Relaxed structures from a DFT study of ZrCp(NMe2)3 adsorbed on bare Cu(111)

They can include metastable forms and reference structures, such as a clean host or a free molecule. Learned potentials proposed many of the starting structures, and made any amorphous part.

A slab (C11Cu108H23N3Zr), relaxed in r2SCAN+rVV10 with the first 54 atoms held:
146
Lattice="13.0813 0 0 -6.5407 11.3288 0 0 0 30" pbc="T T F"
Cu 2.907 0 5
Cu 7.267 0 5
Cu 11.628 0 5
Cu 0.727 1.259 5
Cu 5.087 1.259 5
Cu 9.448 1.259 5
Cu -1.454 2.518 5
Cu 2.907 2.518 5
Cu 7.267 2.518 5
Cu 0.727 3.776 5
Cu 5.087 3.776 5
Cu 9.448 3.776 5
Cu -1.454 5.035 5
Cu 2.907 5.035 5
Cu 7.267 5.035 5
Cu -3.634 6.294 5
Cu 0.727 6.294 5
Cu 5.087 6.294 5
Cu -1.454 7.553 5
Cu 2.907 7.553 5
Cu 7.267 7.553 5
Cu -3.634 8.811 5
Cu 0.727 8.811 5
Cu 5.087 8.811 5
Cu -5.814 10.07 5
Cu -1.454 10.07 5
Cu 2.907 10.07 5
Cu 1.454 0 7.056
Cu 5.814 0 7.056
Cu 10.174 0 7.056
Cu -0.727 1.259 7.056
Cu 3.634 1.259 7.056
Cu 7.994 1.259 7.056
Cu 1.454 2.518 7.056
Cu 5.814 2.518 7.056
Cu 10.174 2.518 7.056
Cu -0.727 3.776 7.056
Cu 3.634 3.776 7.056
Cu 7.994 3.776 7.056
Cu -2.907 5.035 7.056
Cu 1.454 5.035 7.056
Cu 5.814 5.035 7.056
Cu -0.727 6.294 7.056
Cu 3.634 6.294 7.056
Cu 7.994 6.294 7.056
Cu -2.907 7.553 7.056
Cu 1.454 7.553 7.056
Cu 5.814 7.553 7.056
Cu -5.087 8.811 7.056
Cu -0.727 8.811 7.056
Cu 3.634 8.811 7.056
Cu -2.907 10.07 7.056
Cu 1.454 10.07 7.056
Cu 5.814 10.07 7.056
Cu 2.172 1.25 9.089
Cu 6.531 1.244 9.088
Cu 10.886 1.243 9.079
Cu -0.007 2.506 9.082
Cu 4.352 2.505 9.088
Cu 8.716 2.51 9.082
Cu -2.174 3.796 9.127
Cu 2.177 3.768 9.082
Cu 6.534 3.756 9.08
Cu -0.044 5.024 9.128
Cu 4.355 5.022 9.09
Cu 8.733 5.051 9.126
Cu 2.165 6.281 9.085
Cu 6.533 6.282 9.082
Cu -0.042 7.536 9.128
Cu 4.356 7.541 9.089
Cu 8.732 7.51 9.127
Cu -2.173 8.766 9.127
Cu 2.179 8.794 9.08
Cu 6.534 8.806 9.081
Cu -4.364 10.052 9.085
Cu -0.007 10.058 9.078
Cu 4.353 10.057 9.088
Cu -2.195 11.319 9.08
Cu 2.172 11.313 9.087
Cu 6.532 11.319 9.089
Cu -2.189 6.28 9.411
Cu 0.723 1.228 11.127
Cu 9.431 1.235 11.117
Cu 5.077 1.253 11.127
Cu 2.904 2.493 11.131
Cu 7.253 2.493 11.12
Cu 11.626 2.46 11.073
Cu 0.745 3.734 11.084
Cu 9.427 3.747 11.087
Cu 5.065 3.753 11.127
Cu 2.902 5.016 11.124
Cu 7.218 5.005 11.076
Cu 0.732 6.27 11.094
Cu 5.06 6.276 11.127
Cu 2.904 7.532 11.12
Cu 7.219 7.549 11.081
Cu -3.656 8.807 11.092
Cu 0.748 8.821 11.072
Cu 5.066 8.797 11.13
Cu -1.456 10.094 11.072
Cu 2.906 10.059 11.127
Cu 7.252 10.058 11.122
Cu -3.65 11.317 11.12
Cu 0.724 11.325 11.125
Cu 5.077 11.299 11.126
Cu -1.441 4.976 11.491
Cu 9.386 6.28 11.49
Cu -1.438 7.578 11.482
H 11.682 2.373 13.299
H 7.07 5.102 13.307
H 0.774 8.95 13.34
H -1.275 10.175 13.335
H 0.697 3.535 13.405
H 7.099 7.508 13.388
N -1.198 4.456 13.629
N 8.804 6.273 13.635
N -1.141 8.075 13.588
H 10.172 3.194 13.677
H 8.502 4.169 13.731
H 0.802 7.224 13.676
H -2.811 9.385 13.671
H 0.769 5.238 13.845
H -4.516 8.379 13.82
C 11.236 3.176 13.912
C 7.98 5.104 13.933
C 0.282 8.151 13.921
C -1.748 9.365 13.917
C 0.208 4.317 14.01
C 8.018 7.453 13.996
Zr -2.195 6.284 14.151
H 11.371 2.878 14.96
H 7.638 5.11 14.977
H 7.707 7.407 15.05
H 0.441 8.383 14.982
H -1.62 9.62 14.977
H 0.3 4.019 15.064
H 0.095 5.909 16.425
C -0.964 6.119 16.427
C -2.951 7.248 16.438
C -1.551 7.398 16.427
H -3.673 8.05 16.448
H -1.019 8.334 16.435
H -1.893 4.096 16.528
C -2.01 5.166 16.473
H 8.868 5.415 16.537
C -3.234 5.861 16.478

A slab (C11Cu108H23N3Zr), relaxed in r2SCAN+rVV10 with the first 54 atoms held:
146
Lattice="13.0813 0 0 -6.5407 11.3288 0 0 0 30" pbc="T T F"
Cu 2.907 0 5
Cu 7.267 0 5
Cu 11.628 0 5
Cu 0.727 1.259 5
Cu 5.087 1.259 5
Cu 9.448 1.259 5
Cu -1.454 2.518 5
Cu 2.907 2.518 5
Cu 7.267 2.518 5
Cu 0.727 3.776 5
Cu 5.087 3.776 5
Cu 9.448 3.776 5
Cu -1.454 5.035 5
Cu 2.907 5.035 5
Cu 7.267 5.035 5
Cu -3.634 6.294 5
Cu 0.727 6.294 5
Cu 5.087 6.294 5
Cu -1.454 7.553 5
Cu 2.907 7.553 5
Cu 7.267 7.553 5
Cu -3.634 8.811 5
Cu 0.727 8.811 5
Cu 5.087 8.811 5
Cu -5.814 10.07 5
Cu -1.454 10.07 5
Cu 2.907 10.07 5
Cu 1.454 0 7.056
Cu 5.814 0 7.056
Cu 10.174 0 7.056
Cu -0.727 1.259 7.056
Cu 3.634 1.259 7.056
Cu 7.994 1.259 7.056
Cu 1.454 2.518 7.056
Cu 5.814 2.518 7.056
Cu 10.174 2.518 7.056
Cu -0.727 3.776 7.056
Cu 3.634 3.776 7.056
Cu 7.994 3.776 7.056
Cu -2.907 5.035 7.056
Cu 1.454 5.035 7.056
Cu 5.814 5.035 7.056
Cu -0.727 6.294 7.056
Cu 3.634 6.294 7.056
Cu 7.994 6.294 7.056
Cu -2.907 7.553 7.056
Cu 1.454 7.553 7.056
Cu 5.814 7.553 7.056
Cu -5.087 8.811 7.056
Cu -0.727 8.811 7.056
Cu 3.634 8.811 7.056
Cu -2.907 10.07 7.056
Cu 1.454 10.07 7.056
Cu 5.814 10.07 7.056
Cu 2.168 1.248 9.081
Cu 6.536 1.243 9.09
Cu 10.912 1.276 9.128
Cu 4.358 2.507 9.082
Cu 8.719 2.507 9.079
Cu 2.139 3.762 9.128
Cu 6.538 3.765 9.084
Cu 4.36 5.021 9.081
Cu 8.719 5.022 9.08
Cu -2.171 6.251 9.13
Cu 2.169 6.279 9.079
Cu 6.537 6.284 9.091
Cu -0.008 7.536 9.08
Cu 4.353 7.536 9.09
Cu 8.714 7.545 9.083
Cu -2.192 8.803 9.083
Cu 2.17 8.795 9.083
Cu 6.53 8.8 9.092
Cu -4.37 10.061 9.086
Cu -0.012 10.054 9.09
Cu 4.347 10.053 9.081
Cu -2.188 11.32 9.092
Cu 2.171 11.308 9.079
Cu 6.533 11.321 9.08
Cu -0.022 2.53 9.216
Cu -2.156 3.762 9.213
Cu -0.021 4.995 9.211
Cu 0.739 1.2 11.105
Cu 5.086 1.235 11.132
Cu 9.401 1.223 11.068
Cu 2.927 2.473 11.078
Cu 7.238 2.5 11.119
Cu 5.084 3.757 11.121
Cu 9.395 3.763 11.099
Cu 2.929 5.039 11.072
Cu 7.24 5.018 11.124
Cu 0.735 6.314 11.1
Cu 5.087 6.281 11.128
Cu 9.403 6.289 11.083
Cu 7.248 7.539 11.133
Cu -1.46 7.572 11.08
Cu 2.905 7.551 11.121
Cu -3.648 8.797 11.123
Cu 0.725 8.808 11.124
Cu 5.077 8.783 11.13
Cu 2.893 10.045 11.12
Cu 7.265 10.035 11.126
Cu -1.464 10.061 11.13
Cu -3.635 11.294 11.125
Cu 0.706 11.304 11.127
Cu 5.082 11.272 11.076
Cu 11.6 2.467 11.437
Cu 0.754 3.756 11.438
Cu -1.48 5.05 11.437
H 9.376 1.088 13.296
H 3.073 4.949 13.281
H -3.657 6.455 13.346
H -1.555 7.652 13.333
H 3.057 2.561 13.363
H 4.882 11.207 13.359
N 11.276 1.98 13.586
H 9.325 2.821 13.605
N 1.337 3.777 13.597
H 1.623 5.882 13.636
H -0.137 0.674 13.746
N -1.758 5.567 13.654
H 1.593 1.674 13.769
H 9.363 4.762 13.828
H -0.058 6.841 13.782
C 11.872 0.695 13.949
C 9.846 1.902 13.877
C 2.147 4.958 13.883
C 2.13 2.604 13.96
C -3.175 5.693 13.984
C -1.132 6.85 13.965
Zr -0.738 3.758 14.147
H 9.653 1.681 14.935
H 2.463 4.994 14.934
H 11.701 0.458 15.008
H 2.43 2.638 15.018
H -3.307 6.021 15.025
H -1.322 7.139 15.008
H 0.497 1.718 16.349
H 10.912 1.923 16.445
C -0.069 2.637 16.386
C -1.475 2.746 16.428
C 0.463 3.944 16.44
C -1.814 4.111 16.472
H 1.51 4.198 16.467
H 10.267 4.511 16.523
C -0.608 4.857 16.483
H -0.519 5.929 16.549

A slab (C11Cu108H23N3Zr), relaxed in r2SCAN+rVV10 with the first 54 atoms held:
146
Lattice="13.0813 0 0 -6.5407 11.3288 0 0 0 30" pbc="T T F"
Cu 2.907 0 5
Cu 7.267 0 5
Cu 11.628 0 5
Cu 0.727 1.259 5
Cu 5.087 1.259 5
Cu 9.448 1.259 5
Cu -1.454 2.518 5
Cu 2.907 2.518 5
Cu 7.267 2.518 5
Cu 0.727 3.776 5
Cu 5.087 3.776 5
Cu 9.448 3.776 5
Cu -1.454 5.035 5
Cu 2.907 5.035 5
Cu 7.267 5.035 5
Cu -3.634 6.294 5
Cu 0.727 6.294 5
Cu 5.087 6.294 5
Cu -1.454 7.553 5
Cu 2.907 7.553 5
Cu 7.267 7.553 5
Cu -3.634 8.811 5
Cu 0.727 8.811 5
Cu 5.087 8.811 5
Cu -5.814 10.07 5
Cu -1.454 10.07 5
Cu 2.907 10.07 5
Cu 1.454 0 7.056
Cu 5.814 0 7.056
Cu 10.174 0 7.056
Cu -0.727 1.259 7.056
Cu 3.634 1.259 7.056
Cu 7.994 1.259 7.056
Cu 1.454 2.518 7.056
Cu 5.814 2.518 7.056
Cu 10.174 2.518 7.056
Cu -0.727 3.776 7.056
Cu 3.634 3.776 7.056
Cu 7.994 3.776 7.056
Cu -2.907 5.035 7.056
Cu 1.454 5.035 7.056
Cu 5.814 5.035 7.056
Cu -0.727 6.294 7.056
Cu 3.634 6.294 7.056
Cu 7.994 6.294 7.056
Cu -2.907 7.553 7.056
Cu 1.454 7.553 7.056
Cu 5.814 7.553 7.056
Cu -5.087 8.811 7.056
Cu -0.727 8.811 7.056
Cu 3.634 8.811 7.056
Cu -2.907 10.07 7.056
Cu 1.454 10.07 7.056
Cu 5.814 10.07 7.056
Cu 2.174 1.248 9.095
Cu 6.532 1.242 9.094
Cu 10.894 1.254 9.101
Cu -0.017 2.503 9.1
Cu 4.353 2.505 9.098
Cu 8.717 2.507 9.091
Cu 2.169 3.764 9.092
Cu 6.531 3.762 9.092
Cu -0.034 5.023 9.145
Cu 4.356 5.021 9.096
Cu 8.714 5.016 9.091
Cu -2.175 6.257 9.145
Cu 2.173 6.277 9.092
Cu 6.531 6.284 9.094
Cu -0.007 7.541 9.091
Cu 4.353 7.537 9.095
Cu 8.715 7.539 9.09
Cu -2.192 8.8 9.089
Cu 2.172 8.796 9.094
Cu 6.532 8.798 9.096
Cu -4.371 10.062 9.093
Cu -0.009 10.058 9.095
Cu 4.349 10.055 9.094
Cu -2.188 11.317 9.095
Cu 2.171 11.314 9.095
Cu 6.531 11.315 9.094
Cu -2.171 3.788 9.163
Cu 0.72 1.231 11.119
Cu 5.075 1.239 11.139
Cu 9.428 1.237 11.121
Cu 2.902 2.497 11.135
Cu 7.245 2.494 11.121
Cu 0.725 3.741 11.112
Cu 5.075 3.756 11.14
Cu 9.422 3.752 11.136
Cu 2.901 5.012 11.125
Cu 7.243 5.015 11.118
Cu 0.732 6.292 11.108
Cu 5.074 6.272 11.139
Cu 9.409 6.274 11.105
Cu 2.904 7.537 11.134
Cu 7.249 7.534 11.139
Cu -1.463 7.559 11.101
Cu -3.654 8.798 11.121
Cu 0.719 8.804 11.131
Cu 5.074 8.786 11.132
Cu 2.889 10.049 11.133
Cu 7.256 10.045 11.132
Cu -1.466 10.061 11.134
Cu -3.644 11.308 11.135
Cu 0.714 11.311 11.139
Cu 5.071 11.295 11.119
Cu 11.607 2.489 11.167
Cu -1.475 4.994 11.516
H 0.497 1.352 13.299
H 0.48 6.473 13.346
H -1.64 7.448 13.361
H 5.149 11.16 13.408
H 8.321 4.66 13.525
N -1.318 5.358 13.627
H -3.111 6.501 13.645
H 8.49 1.992 13.654
H 0.725 4.76 13.706
C 0.097 5.621 13.942
C -2.059 6.591 13.922
H 10.217 0.303 14.264
C 11.304 0.339 14.314
C 0.152 1.724 14.285
N 11.789 1.692 14.388
H 0.551 2.741 14.395
C 8.611 4.085 14.396
C 8.694 2.677 14.467
Zr -2.001 3.567 14.812
H 0.24 5.882 14.999
H -1.997 6.872 14.985
H 0.63 1.097 15.051
H 5.109 11.069 15.171
C 8.954 4.608 15.667
C 9.088 2.329 15.781
H 8.985 5.654 15.935
H 9.253 1.328 16.152
C 9.239 3.52 16.525
N -0.877 3.872 16.519
H -1.492 5.887 16.643
H -0.315 1.879 16.877
C -1.023 5.11 17.253
C -0.364 2.837 17.392
H 9.533 3.587 17.562
H -0.048 5.5 17.576
H 0.644 3.086 17.753
H -1.638 4.982 18.159
H -1.003 2.71 18.281

A slab (C11Cu108H23N3Zr), relaxed in rev-vdW-DF2 with the first 54 atoms held:
146
Lattice="13.2553 0 0 -6.6277 11.4794 0 0 0 30.399" pbc="T T F"
Cu 2.946 0 5.066
Cu 7.364 0 5.066
Cu 11.783 0 5.066
Cu 0.737 1.276 5.066
Cu 5.155 1.276 5.066
Cu 9.574 1.276 5.066
Cu -1.473 2.551 5.066
Cu 2.946 2.551 5.066
Cu 7.364 2.551 5.066
Cu 0.737 3.826 5.066
Cu 5.155 3.826 5.066
Cu 9.574 3.826 5.066
Cu -1.473 5.102 5.066
Cu 2.946 5.102 5.066
Cu 7.364 5.102 5.066
Cu -3.682 6.378 5.066
Cu 0.737 6.378 5.066
Cu 5.155 6.378 5.066
Cu -1.473 7.654 5.066
Cu 2.946 7.654 5.066
Cu 7.364 7.654 5.066
Cu -3.682 8.928 5.066
Cu 0.737 8.928 5.066
Cu 5.155 8.928 5.066
Cu -5.891 10.204 5.066
Cu -1.473 10.204 5.066
Cu 2.946 10.204 5.066
Cu 1.473 0 7.15
Cu 5.891 0 7.15
Cu 10.309 0 7.15
Cu -0.737 1.276 7.15
Cu 3.682 1.276 7.15
Cu 8.1 1.276 7.15
Cu 1.473 2.551 7.15
Cu 5.891 2.551 7.15
Cu 10.309 2.551 7.15
Cu -0.737 3.826 7.15
Cu 3.682 3.826 7.15
Cu 8.1 3.826 7.15
Cu -2.946 5.102 7.15
Cu 1.473 5.102 7.15
Cu 5.891 5.102 7.15
Cu -0.737 6.378 7.15
Cu 3.682 6.378 7.15
Cu 8.1 6.378 7.15
Cu -2.946 7.654 7.15
Cu 1.473 7.654 7.15
Cu 5.891 7.654 7.15
Cu -5.155 8.928 7.15
Cu -0.737 8.928 7.15
Cu 3.682 8.928 7.15
Cu -2.946 10.204 7.15
Cu 1.473 10.204 7.15
Cu 5.891 10.204 7.15
Cu 2.199 1.26 9.211
Cu 6.616 1.257 9.209
Cu 11.029 1.256 9.198
Cu -0.01 2.533 9.198
Cu 4.408 2.533 9.21
Cu 8.831 2.541 9.202
Cu -2.205 3.846 9.246
Cu 2.205 3.813 9.2
Cu 6.619 3.802 9.197
Cu -0.049 5.087 9.241
Cu 4.411 5.085 9.21
Cu 8.854 5.116 9.246
Cu 2.192 6.361 9.203
Cu 6.619 6.361 9.196
Cu -0.047 7.63 9.242
Cu 4.413 7.637 9.209
Cu 8.853 7.605 9.246
Cu -2.203 8.875 9.246
Cu 2.208 8.908 9.196
Cu 6.62 8.919 9.199
Cu -4.422 10.18 9.205
Cu -0.01 10.189 9.194
Cu 4.409 10.187 9.209
Cu -2.226 11.466 9.2
Cu 2.199 11.462 9.209
Cu 6.617 11.465 9.21
Cu -2.217 6.361 9.573
Cu 11.776 2.491 11.221
Cu 0.746 3.777 11.222
Cu 9.556 3.792 11.24
Cu 7.316 5.068 11.213
Cu 0.729 6.345 11.235
Cu 7.317 7.639 11.218
Cu -3.698 8.914 11.245
Cu 0.75 8.93 11.207
Cu -1.479 10.213 11.221
Cu 0.728 1.238 11.278
Cu 9.557 1.247 11.273
Cu 5.142 1.259 11.28
Cu 2.938 2.519 11.281
Cu 7.349 2.522 11.27
Cu 5.132 3.796 11.277
Cu 2.935 5.076 11.272
Cu 5.128 6.352 11.276
Cu 2.937 7.624 11.266
Cu 5.132 8.906 11.281
Cu 2.941 10.185 11.278
Cu 7.349 10.183 11.272
Cu 5.142 11.445 11.279
Cu -3.699 11.457 11.276
Cu 0.729 11.467 11.277
Cu -1.467 5.037 11.678
Cu 9.52 6.356 11.675
Cu -1.461 7.667 11.679
H 0.701 3.623 13.538
H 7.207 5.2 13.511
H 0.796 8.992 13.491
H 11.828 2.444 13.559
H 7.256 7.603 13.563
H -1.242 10.244 13.594
N 8.962 6.358 13.832
H 0.824 7.254 13.83
N -1.121 8.133 13.833
H 8.654 4.246 13.881
N -1.19 4.534 13.887
H 10.339 3.282 14.026
H 0.79 5.324 14.033
H -4.512 8.476 13.964
H -2.778 9.466 14.013
C 8.134 5.183 14.123
C 0.321 8.192 14.098
C -1.833 3.254 14.201
C 0.236 4.39 14.194
C 8.183 7.554 14.172
C -1.696 9.432 14.199
Zr -2.208 6.354 14.384
H 0.385 4.053 15.238
H 7.815 5.156 15.183
H 7.876 7.546 15.236
H 0.536 8.429 15.158
H -1.64 2.962 15.252
H -1.503 9.67 15.264
C -2.814 7.507 16.626
H -3.316 8.471 16.594
C -2.438 5.245 16.71
C -1.176 5.902 16.712
H 8.743 6.06 16.695
C -3.442 6.238 16.671
C -1.414 7.294 16.671
H -0.653 8.068 16.697
H 10.651 4.172 16.766
H -0.201 5.426 16.77

A slab (C11Cu108H23N3Zr), relaxed in vdW-DF2 with the first 54 atoms held:
146
Lattice="13.7917 0 0 -6.8958 11.9439 0 0 0 31.629" pbc="T T F"
Cu 3.065 0 5.271
Cu 7.662 0 5.271
Cu 12.259 0 5.271
Cu 0.766 1.327 5.271
Cu 5.363 1.327 5.271
Cu 9.961 1.327 5.271
Cu -1.533 2.655 5.271
Cu 3.065 2.655 5.271
Cu 7.662 2.655 5.271
Cu 0.767 3.981 5.271
Cu 5.363 3.981 5.271
Cu 9.961 3.981 5.271
Cu -1.533 5.308 5.271
Cu 3.065 5.308 5.271
Cu 7.662 5.308 5.271
Cu -3.831 6.636 5.271
Cu 0.766 6.636 5.271
Cu 5.363 6.636 5.271
Cu -1.533 7.963 5.271
Cu 3.065 7.963 5.271
Cu 7.662 7.963 5.271
Cu -3.831 9.289 5.271
Cu 0.767 9.289 5.271
Cu 5.363 9.289 5.271
Cu -6.13 10.617 5.271
Cu -1.533 10.617 5.271
Cu 3.065 10.617 5.271
Cu 1.533 0 7.439
Cu 6.13 0 7.439
Cu 10.726 0 7.439
Cu -0.766 1.327 7.439
Cu 3.831 1.327 7.439
Cu 8.428 1.327 7.439
Cu 1.533 2.655 7.439
Cu 6.13 2.655 7.439
Cu 10.726 2.655 7.439
Cu -0.766 3.981 7.439
Cu 3.831 3.981 7.439
Cu 8.428 3.981 7.439
Cu -3.065 5.308 7.439
Cu 1.533 5.308 7.439
Cu 6.13 5.308 7.439
Cu -0.767 6.636 7.439
Cu 3.831 6.636 7.439
Cu 8.428 6.636 7.439
Cu -3.065 7.963 7.439
Cu 1.533 7.963 7.439
Cu 6.13 7.963 7.439
Cu -5.363 9.289 7.439
Cu -0.767 9.289 7.439
Cu 3.831 9.289 7.439
Cu -3.065 10.617 7.439
Cu 1.533 10.617 7.439
Cu 6.13 10.617 7.439
Cu 2.283 1.3 9.59
Cu 6.878 1.299 9.59
Cu 11.475 1.298 9.587
Cu -0.014 2.626 9.588
Cu 4.581 2.627 9.591
Cu 9.176 2.624 9.585
Cu 2.284 3.954 9.589
Cu 6.879 3.952 9.589
Cu 11.477 3.956 9.593
Cu -0.019 5.277 9.589
Cu 4.582 5.279 9.59
Cu 9.176 5.284 9.59
Cu -2.315 6.608 9.596
Cu 2.285 6.607 9.585
Cu 6.878 6.606 9.588
Cu -0.019 7.934 9.591
Cu 4.584 7.934 9.587
Cu 9.18 7.932 9.592
Cu -2.311 9.261 9.589
Cu 2.284 9.261 9.587
Cu 6.88 9.264 9.587
Cu -4.614 10.592 9.585
Cu -0.017 10.591 9.588
Cu 4.581 10.589 9.588
Cu -2.316 11.918 9.589
Cu 2.281 11.914 9.587
Cu 6.878 11.919 9.587
Cu 9.933 1.283 11.744
Cu 12.238 2.607 11.734
Cu 0.747 3.936 11.749
Cu 9.926 3.938 11.729
Cu 0.748 6.587 11.728
Cu 3.045 7.919 11.743
Cu 7.631 7.921 11.733
Cu 5.338 9.249 11.75
Cu -3.852 9.257 11.727
Cu 0.745 9.253 11.734
Cu 3.042 10.576 11.75
Cu 7.637 10.579 11.742
Cu 5.339 11.9 11.75
Cu 0.743 1.285 11.751
Cu 5.339 1.286 11.754
Cu 3.041 2.612 11.753
Cu 7.636 2.612 11.754
Cu 5.338 3.939 11.754
Cu -1.551 5.275 11.764
Cu 3.042 5.266 11.753
Cu 7.632 5.264 11.751
Cu 5.338 6.593 11.752
Cu 9.94 6.584 11.764
Cu -1.567 7.922 11.762
Cu -1.557 10.581 11.75
Cu -3.856 11.904 11.753
Cu 0.741 11.904 11.752
H 11.965 3.042 14.289
H 8.152 7.97 14.282
H 0.517 8.799 14.29
H 10.503 3.878 14.811
H 0.41 4.063 14.794
H 7.863 5.572 14.815
H 0.524 7.117 14.82
H -4.176 8.812 14.797
H -1.447 10.234 14.792
C 11.516 3.613 15.117
C 0.25 8.128 15.123
C 8.874 8.074 15.109
N -1.483 4.811 15.421
N 9.505 6.785 15.42
N -1.183 8.22 15.432
C -0.086 4.439 15.701
C 8.473 5.776 15.709
C -1.553 9.62 15.7
H 11.457 2.93 15.982
H 8.92 4.829 16.021
H 0.876 8.423 15.982
H 8.314 8.477 15.971
H -2.591 9.7 16.03
H 0.488 5.298 16.058
Zr -2.32 6.6 16.166
H -0.023 3.649 16.467
H 7.791 6.108 16.508
H -0.914 10.067 16.478
H -1.263 4.549 18.526
H 9.865 4.919 18.509
C -1.769 5.502 18.521
C -3.178 5.697 18.507
C -1.146 6.779 18.529
H -0.083 6.97 18.547
C -3.427 7.101 18.525
H 9.393 7.572 18.532
C -2.175 7.768 18.536
H -2.024 8.836 18.562
